Relaxed structures: amorphous Ge16As9Si9Te66

A learned potential made each cell by melting and quenching, and DFT then relaxed it at 0 K.

A cell of the glass, with its volume free (As8Ge16Si9Te65), relaxed in r2SCAN+rVV10:
98
Lattice="15.0064 0 0 0 15.0064 0 0 0 15.0064" pbc="T T T"
Te 11.026 6.926 0.038
Te 3.094 3.683 0.198
Te 6.844 2.376 0.79
Te 9.195 13.918 0.755
Te 3.879 14.586 1.006
Si 7.065 9.217 1.125
Te 14.886 1.378 1.156
Te 12.851 12.7 1.218
Te 6.121 6.915 1.472
As 0.232 13.796 1.572
Ge 11.493 14.933 1.701
Te 9.369 9.659 2.078
Te 5.704 11.211 2.092
Si 8.149 0.717 2.164
Ge 12.003 6.69 2.42
Te 3.096 10.336 2.519
Te 13.716 4.742 2.563
Te 8.51 4.335 2.694
As 9.961 2.101 3.09
Te 13.105 8.91 3.238
Te 1.831 6.963 3.306
Ge 2.071 3.231 3.929
Te 6.61 14.724 3.906
Te 10.629 12.989 4.142
Te 13.365 1.33 4.366
Te 10.51 5.673 4.445
Te 4.675 4.122 4.555
Si 14.97 5.753 4.563
Te 2.569 0.672 4.788
Te 9.184 9.753 4.819
Ge 3.75 6.451 5.047
Te 5.549 8.417 5.036
Te 14.601 12.332 5.033
Ge 3.512 10.131 5.124
As 8.418 7.272 5.156
Ge 8.655 14.112 5.437
Ge 0.224 14.877 5.504
Te 13.436 7.497 5.637
Te 9.355 1.687 5.719
Te 3.875 12.502 6.115
Te 0.714 4.048 6.174
As 1.505 9.038 6.16
Ge 12.292 12.707 6.201
Ge 11.921 1.793 6.497
Te 2.727 7.056 7.398
Te 7.584 12.888 7.446
Te 8.814 7.305 7.743
Ge 12.462 14.726 7.657
Te 12.011 4.143 7.819
Te 11.555 10.771 7.784
Te 14.985 0.067 8.079
Te 5.998 7.539 8.16
Te 5.005 1.4 8.311
Te 4.853 4.178 8.36
Te 1.143 10.446 8.365
Si 3.323 11.703 8.461
Ge 9.78 12.383 8.847
Te 12.625 7.108 9.001
Te 8.588 2.915 9.381
Te 5.456 10.809 9.543
Te 11.06 14.45 9.775
Te 13.075 2.875 10.024
Te 2.841 13.613 10.051
Te 0.823 6.124 10.219
Ge 6.523 1.63 10.439
Te 1.984 2.34 10.381
Si 3.862 3.99 10.7
Te 6.607 6.719 10.853
Te 8.751 11.357 11.006
Te 10.514 9.159 11.12
Si 4.962 12.736 11.149
Te 9.469 4.772 11.205
As 3.081 6.047 11.595
Te 6.925 14.297 11.631
Te 12.442 6.737 11.702
Te 0.814 10.104 11.726
Si 11.271 3.092 11.805
Ge 14.892 7.653 12.11
Te 5.459 2.992 12.384
As 0.51 3.102 12.409
As 5.593 8.638 12.447
Te 14.017 14.434 12.588
Te 10.017 1.059 12.793
Si 1.893 4.864 13.299
Te 11.257 10.817 13.301
Te 4.345 11.606 13.307
Te 7.803 9.275 13.715
As 2.745 14.608 13.665
Te 12.592 3.504 13.971
Ge 1.62 1.757 14.176
Si 0.678 13.485 14.237
Ge 12.562 0.805 14.411
Te 0.505 6.657 14.428
Te 0.714 10.914 14.41
Te 4.315 7.411 14.45
Te 12.856 9.128 14.784
Te 9.612 2.977 14.917
Ge 5.889 13.058 14.964

A cell of the glass, with its volume free (As10Ge16Si9Te67), relaxed in r2SCAN+rVV10:
102
Lattice="15.2129 0 0 0 15.2129 0 0 0 15.2129" pbc="T T T"
As 11.255 5.824 0.255
Si 9.175 4.595 0.355
Te 4.455 13.396 0.414
Te 10.411 8.287 0.531
As 13.831 11.355 0.573
Te 1.268 0.829 0.683
Si 7.856 1.294 0.801
Te 1.255 11.735 0.761
Te 0.999 4.499 1.085
Te 5.034 9.137 1.103
As 12.617 14.899 1.143
Te 10.005 2.454 1.378
Te 7.101 5.377 1.612
Si 10.476 13.921 1.693
Te 10.285 11.406 2.051
As 2.466 6.451 2.169
Te 7.51 11.875 2.589
Te 6.25 1.103 2.728
Te 11.82 5.921 2.837
Te 13.837 13.511 2.986
As 12.776 3.496 3.076
Te 0.517 7.819 3.248
Si 15.11 3.943 3.32
Ge 6.83 3.539 3.527
Te 4.434 12.609 3.758
Te 2.866 10.308 4.035
As 8.609 7.574 4.096
Te 10.141 14.793 4.076
Te 0.832 1.763 4.201
Ge 12.82 0.607 4.639
Ge 11.735 12.481 4.585
Te 4.765 4.512 4.817
Te 9.01 3.437 4.93
Te 6.297 8.609 4.868
Te 0.433 5.668 5.075
Te 12.458 8.844 5.074
Ge 7.316 10.975 5.056
Te 0.647 11.625 5.213
Te 12.364 3.273 5.653
Ge 8.306 5.751 5.812
Si 10.042 8.461 5.84
Te 5.905 12.878 6.201
Te 9.432 10.844 6.56
Te 2.014 14.408 6.617
Te 13.229 13.888 6.659
Te 0.239 2.593 6.821
As 5.998 5.725 6.76
Te 1.563 8.11 7.149
Te 6.077 1.48 7.285
Si 0.208 10.212 7.3
Te 10.217 0.769 7.529
Te 9.913 6.657 7.629
Te 12.925 9.905 7.656
Ge 3.398 12.24 7.652
Te 2.694 1.641 7.837
As 11.008 13.556 8.061
Si 6.279 3.823 8.201
Te 5.107 9.456 8.44
As 8.045 0.94 9.017
Te 2.67 5.393 9.036
Ge 2.746 9.041 9.292
Te 7.074 12.937 9.299
Te 8.393 3.569 9.524
Te 1.086 11.227 9.457
Te 4.458 13.833 9.584
Te 11.869 3.705 9.787
Te 14.577 4.082 9.755
Te 8.93 9.632 9.773
Te 14.109 0.264 10.09
Si 12.113 13.924 10.156
Te 4.966 4.4 10.267
Ge 6.467 10.463 10.627
As 2.419 7.207 10.944
Te 15.063 7.567 11.047
Te 12.915 11.646 11.042
Si 12.357 1.67 11.246
Te 8.75 7.545 11.611
Te 10.516 15.178 11.68
Te 1.876 2.281 11.831
Te 11.451 6.977 11.991
Te 2.382 13.558 12.142
Te 5.351 8.09 12.234
Te 6.332 0.471 12.308
Ge 15.046 3.777 12.348
Te 3.692 10.409 12.462
Te 10.819 11.315 12.905
Te 8.484 4.068 13.171
Te 13.062 2.541 13.51
Te 15.141 6.187 13.464
Ge 4.163 14.904 13.5
Ge 11.817 8.987 13.636
Te 7.633 10.974 13.745
Te 14.356 9.507 14.014
Ge 2.943 1.732 14.134
Ge 6.737 2.352 14.124
Ge 7.336 8.316 14.129
Te 13.394 13.485 14.193
Ge 5.156 11.105 14.536
Ge 0.903 13.841 14.468
Te 4.559 3.578 14.943
Te 3.005 7.631 15.093
Te 8.651 14.289 15.158

A cell of the glass, with its volume free (As8Ge16Si9Te65), relaxed in r2SCAN+rVV10:
98
Lattice="14.8627 0 0 0 14.8627 0 0 0 14.8627" pbc="T T T"
Si 9.338 2.99 0.001
Te 7.176 1.626 0.096
Te 4.054 9.438 0.283
Te 2.673 2.387 0.491
Te 7.602 12.12 0.472
Ge 13.205 7.133 0.659
As 7.975 8.283 0.71
As 11.244 10.335 0.935
Te 11.217 1.603 0.953
Te 13.95 4.811 1.509
Te 3.413 13.139 1.476
Te 14.719 0.208 1.575
Te 9.498 4.938 1.595
Te 2.76 5.535 1.607
Si 8.922 10.301 1.634
Ge 5.352 5.572 1.764
Te 11.618 12.746 1.898
Si 6.491 7.679 2.468
Te 0.474 11.263 2.538
Ge 11.629 3.66 2.713
Te 12.081 8.496 2.732
Te 6.238 3.474 3.016
Te 5.48 13.976 3.068
Te 1.207 7.878 3.449
Te 5.102 9.541 3.444
Ge 14.153 13.406 3.634
Te 9.012 0.118 3.82
Te 2.474 2.564 3.754
Si 14.224 9.514 3.901
Si 10.198 12.729 4.022
Te 8.272 7.083 4.122
Te 8.885 10.587 4.147
Ge 3.794 0.435 4.519
Te 14.584 5.838 4.6
Te 13.533 1.773 5.073
Ge 6.941 5.047 5.175
Te 4.339 5.711 5.347
Te 1.758 13.683 5.276
Te 9.496 3.585 5.479
Ge 6.008 9.371 5.985
Te 11.757 12.672 5.998
Te 13.52 9.616 6.326
Te 7.679 14.787 6.317
Si 0.574 0.744 6.402
Te 2.214 2.751 6.592
Te 4.944 1.405 6.664
Te 4.856 11.616 6.738
Ge 14.828 7.334 6.753
Si 4.657 7.598 6.934
Te 11.732 5.107 7.105
Si 8.966 1.958 7.335
Ge 12.846 2.768 7.445
Te 2.32 8.552 7.442
Te 8.382 8.99 7.398
Te 7.746 6.122 7.756
Te 9.809 11.762 7.871
Te 11.064 1.024 8.339
Te 14.59 14.822 8.631
Te 13.899 6.08 8.862
Ge 14.795 2.734 9.104
Te 7.375 2.752 9.144
As 5.66 7.048 9.051
As 5.647 11.156 9.195
As 1.632 11.494 9.228
Te 4.052 5.011 9.389
Te 12.32 11.093 9.545
Te 5.944 13.743 9.583
Ge 2.03 6.835 9.676
Te 10.47 7.294 10.16
Si 3.585 10.743 10.388
Te 1.996 13.724 10.576
Te 9.388 13.584 10.809
Te 12.811 3.014 10.877
As 9.035 1.919 11.098
Te 3.608 8.375 11.23
Te 14.792 10.74 11.215
Te 4.668 1.871 11.551
Te 8.23 7.241 11.796
As 14.486 8.1 11.817
Te 1.824 4.682 11.947
Te 7.162 9.872 11.877
Ge 11.992 8.369 12.045
As 7.024 13.478 11.966
Te 11.216 10.875 12.058
Ge 7.056 1.103 12.414
Te 13.328 0.012 12.488
Te 3.452 12.091 12.491
Te 9.594 4.062 12.583
Te 14.211 4.074 13.122
Te 10.673 14.704 13.152
Ge 3.861 3.58 13.348
Te 5.648 5.513 13.918
Ge 3.139 7.041 14.08
Te 11.048 7.058 14.083
Te 3.731 14.854 14.2
Te 0.198 8.6 14.363
Ge 6.526 9.869 14.405
Te 14.427 13.168 14.429

A cell of the glass, with its volume free (As10Ge16Si9Te67), relaxed in r2SCAN+rVV10:
102
Lattice="15.1132 0 0 0 15.1132 0 0 0 15.1132" pbc="T T T"
Ge 4.683 3.584 0.053
Te 0.405 14.984 0.279
Te 7.94 10.811 0.439
Te 10.247 5.177 0.891
Te 14.444 5.724 0.877
Te 13.525 3.126 0.966
As 6.428 6.871 1.274
Te 3.736 12.562 1.259
Si 12.194 6.753 1.411
Te 10.743 0.548 1.883
Ge 8.564 2.081 1.851
Ge 2.508 14.741 1.974
Te 6.836 15.035 2.222
Ge 8.65 6.725 2.317
Te 0.033 10.278 2.486
Te 5.154 3.592 2.639
Te 2.554 8.92 2.598
Te 9.799 9.062 2.729
Ge 4.478 1.069 2.901
As 14.707 1.788 2.934
Te 1.693 3.315 3.084
Te 12.226 11.893 3.34
Ge 3.753 11.148 3.477
Te 5.539 7.807 3.55
Te 12.048 7.762 3.693
Ge 9.278 3.315 4.016
Te 0.822 14.174 3.954
Te 9.463 12.481 4.313
Ge 2.701 6.692 4.412
Te 6.172 10.68 4.374
Ge 10.293 14.948 4.37
Te 11.737 4.144 4.59
Te 8.018 5.51 4.585
Ge 13.433 2.198 5.015
Te 15.088 6.436 5.012
Ge 0.199 10.429 5.055
Te 8.388 1.32 5.438
Te 6.797 13.308 5.374
Te 4.244 0.612 5.459
Ge 2.363 2.529 5.541
Te 2.256 12.233 5.456
Te 12.478 15.047 5.797
Te 13.032 11.279 5.912
Si 0.662 8.437 6.302
Te 3.142 8.347 6.563
Te 8.939 9.541 6.772
Te 0.112 2.517 6.904
Te 3.486 4.522 6.889
As 12.458 7.765 7.366
Te 7.79 3.795 7.791
Te 6.795 8.04 7.808
Te 5.134 12.792 8.191
Te 12.063 3.716 8.3
As 14.554 8.74 8.333
Te 5.231 2.986 8.404
Te 9.409 12.82 8.539
Te 10.801 9.285 8.774
Te 10.468 0.232 8.987
Si 12.78 6.028 8.985
Te 0.24 6.324 9.138
Te 8.054 6.128 9.25
Te 14.479 14.024 9.764
Te 2.88 0.4 9.94
Te 1.561 11.433 9.916
Ge 7.142 13.048 9.851
Te 3.676 9.524 9.991
Si 3.48 13.083 10.102
As 12.295 2.632 10.726
Te 1.77 3.671 10.822
Te 6.826 0.362 10.912
Te 11.649 6.58 11.143
As 12.587 12.707 11.099
Si 9.3 0.659 11.152
Te 4.656 6.358 11.178
Te 7.505 10.761 11.193
Te 13.191 10.144 11.384
Te 9.849 3.066 11.59
Ge 0.923 15.074 11.625
Te 5.841 3.88 11.746
Te 0.631 7.435 11.989
Ge 4.998 10.489 12.028
Te 13.208 4.581 12.254
Si 2.477 5.652 12.278
Te 4.307 12.923 12.494
Te 0.603 2.235 12.949
Te 8.051 7.843 12.912
Te 9.905 14.252 13.097
Si 13.514 13.391 13.186
Ge 9.522 10.128 13.441
As 0.802 13.324 13.39
Te 12.302 0.497 13.519
Si 13.448 9.803 13.903
As 6.764 4.371 14.184
Te 4.387 9.223 14.217
Te 4.18 1.169 14.3
As 8.086 2.311 14.455
Te 11.606 8.163 14.456
Te 0.609 8.979 14.54
As 6.596 0.298 14.62
Te 2.654 5.213 14.772
Si 6.744 8.712 14.88
Te 12.59 11.904 14.997

A cell of the glass, with its volume free (As8Ge16Si9Te65), relaxed in r2SCAN+rVV10:
98
Lattice="14.8713 0 0 0 14.8713 0 0 0 14.8713" pbc="T T T"
As 2.625 4.547 0.341
Te 13.778 9.892 0.297
Te 2.946 11.045 0.395
Te 6.592 12.636 0.413
Ge 8.586 14.325 0.4
Te 10.093 6.722 0.791
Ge 12.729 13.804 0.984
Te 13.577 4.858 1.374
Te 9.733 10.871 1.426
Ge 10.73 2.444 1.658
Ge 2.18 13.717 1.771
Te 5.407 8.167 1.851
Te 1.171 1.451 2.095
Ge 5.359 5.559 2.172
Te 5.239 1.26 2.435
Te 9.178 0.59 2.681
Ge 14.747 10.088 2.75
Si 12.045 3.887 3.131
Si 9.09 6.443 3.079
As 11.597 11.664 3.134
Te 7.439 4.608 3.406
Ge 3.171 2.372 3.528
Te 14.354 6.488 3.495
Te 1.78 8.426 3.489
Te 0.348 12.529 3.538
Te 4.297 13.782 3.497
Te 3.317 4.998 3.712
Te 12.489 9.16 3.737
Te 13.628 0.493 3.926
Te 8.464 8.765 3.882
Te 3.871 10.222 4.316
Te 10.776 5.469 4.668
Te 13.37 2.989 5.082
Te 10.109 12.323 5.181
Ge 11.616 14.468 5.562
Te 5.814 6.829 5.818
Te 2.957 1.695 6.072
Te 2.421 11.748 6.12
Te 6.576 14.46 6.097
As 14.673 7.479 6.446
Te 5.583 2.224 6.493
Te 9.559 8.573 6.491
Te 10.301 1.482 6.879
Te 1.645 5.578 6.856
Te 6.543 11.133 6.985
Te 13.019 12.788 7.134
Ge 7.072 8.592 7.312
Ge 3.868 6.799 7.527
Si 8.428 0.014 7.783
Te 12.727 6.2 7.759
Te 0.022 9.718 7.917
Ge 4.151 11.159 8.011
Te 0.507 14.093 7.972
Te 8.752 4.618 8.108
Te 14.055 2.593 8.759
Te 9.324 12.801 8.878
Te 4.665 4.976 9.235
Te 3.825 8.81 9.201
As 12.769 9.167 9.421
Ge 11.856 13.685 9.458
Si 7.008 5.804 9.57
Te 7.068 1.161 9.721
As 7.108 8.17 9.734
Te 2.805 2.079 9.831
Ge 13.753 4.931 9.85
Te 3.874 12.921 9.931
Te 9.705 7.991 10.043
Si 8.721 3.116 10.167
Te 0.995 6.564 10.25
Si 0.499 1.606 10.688
Te 0.044 13.986 10.819
Te 12.354 11.351 10.872
Te 10.643 1.826 11.024
Ge 14.21 8.412 11.331
Ge 8.749 14.552 11.318
Te 6.21 12.519 11.444
Te 11.933 5.129 11.707
Te 7.61 4.726 11.776
Te 1.312 10.102 11.8
As 4.098 2.363 12.096
Te 9.465 9.873 12.138
As 2.76 6.056 12.215
Te 5.186 8.69 12.54
Te 0.113 2.74 12.903
Si 2.371 3.809 12.946
Te 13.113 7.101 13.304
Te 3.417 0.175 13.429
Si 5.755 14.101 13.388
Te 7.46 1.166 13.572
Te 7.704 8.454 13.771
Si 0.729 11.17 14.017
Te 14.817 13.621 14.013
Te 10.551 12.755 14.344
As 1.818 6.811 14.373
Te 12.139 1.324 14.678
Te 5.183 4.512 14.684
Ge 3.71 8.487 14.691
Te 9.522 4.14 14.838

A cell of the glass, with its volume free (As10Ge16Si9Te67), relaxed in r2SCAN+rVV10:
102
Lattice="15.1878 0 0 0 15.1878 0 0 0 15.1878" pbc="T T T"
Te 5.459 2.61 0.505
Ge 10.988 6.457 0.743
Te 9.656 8.729 0.834
Te 13.412 9.46 0.885
Ge 12.591 14.009 0.919
Ge 1.095 3.665 1.344
Te 6.149 6.306 1.295
As 3.053 8.744 1.269
Si 4.063 12.529 1.41
Te 14.902 12.861 1.366
Te 10.708 12.252 1.464
As 5.518 8.8 1.672
Te 12.306 1.103 1.939
Ge 7.241 14.494 1.887
Te 6.457 12.046 2.094
Si 5.443 0.865 2.337
Te 9.009 3.526 2.255
Te 14.171 4.911 2.271
Te 3.267 14.769 2.317
Te 2.558 10.938 2.662
Ge 10.79 5.244 3.123
Te 2.209 7.041 3.068
Te 2.366 2.972 3.539
Te 13.857 8.726 3.523
Te 8.984 14.69 3.762
Ge 8.505 2.033 4.337
Te 5.668 8.87 4.27
Te 5.836 2.275 4.394
Te 0.242 1.18 4.497
As 4.423 6.594 4.486
Te 9.594 7.165 4.521
Ge 14.381 3.65 4.562
Te 12.78 14.835 4.847
Ge 11.704 8.618 4.984
Ge 10.782 1.795 5.442
Te 11.941 4.331 5.481
Te 10.601 10.959 5.571
Te 14.007 12.337 5.885
Te 6.206 12.374 5.904
Te 1.583 8.842 6.148
Te 0.844 4.618 6.345
Te 1.396 13.215 6.255
As 3.386 7.023 6.736
Te 7.946 4.64 7.068
Te 13.201 8.08 7.082
Te 5.525 8.341 7.631
As 8.053 13.15 7.598
Te 13.823 0.895 7.652
Te 4.662 10.958 7.713
Te 6.192 1.137 8.038
Te 10.35 1.174 7.974
Si 10.611 10.525 8.055
Si 8.27 2.502 8.343
Ge 0.79 14.672 8.347
Te 14.227 4.628 8.43
Te 5.427 4.882 8.409
Te 2.488 1.43 8.619
Te 10.974 8.115 8.689
Te 1.486 9.853 8.752
Te 8.218 10.924 9.044
Te 11.95 12.284 9.252
Si 6.79 14.243 9.301
Te 4.596 13.306 10.084
Te 2.672 4.886 10.151
Ge 0.463 3.197 10.283
Te 15.128 8.223 10.393
Te 0.671 12.962 10.409
Te 13.487 0.848 10.485
Te 10.974 4.537 10.545
Ge 6.71 5.329 10.672
Te 8.425 3.244 10.845
Te 8.101 7.518 10.788
Ge 9.776 12.3 10.774
Ge 3.22 0.277 10.961
Te 8.647 14.668 11.015
Te 3.959 8.541 11.088
Si 1.978 6.985 11.29
Te 5.333 1.728 11.745
Si 12.339 2.793 11.683
Te 13.986 4.639 12.103
Te 0.542 14.442 12.846
Te 5.447 5.068 12.941
As 9.679 11.023 12.935
Ge 7.062 8.244 13.079
Te 7.099 10.85 13.077
Te 13.124 11.216 13.127
As 2.112 2.672 13.378
As 4.733 7.588 13.381
Te 12.074 14.209 13.406
Te 1.805 10.684 13.602
Te 11.195 1.816 13.715
Te 1.366 6.656 13.76
As 4.047 1.192 13.979
Si 15.131 12.299 14.091
Te 3.837 12.469 14.062
Te 9.386 5.158 14.245
Ge 9.78 13.062 14.369
Te 7.854 14.843 14.535
As 2.716 4.61 14.837
Te 13.279 6.982 14.804
Te 0.23 1.724 15.015
Si 8.033 7.124 14.982
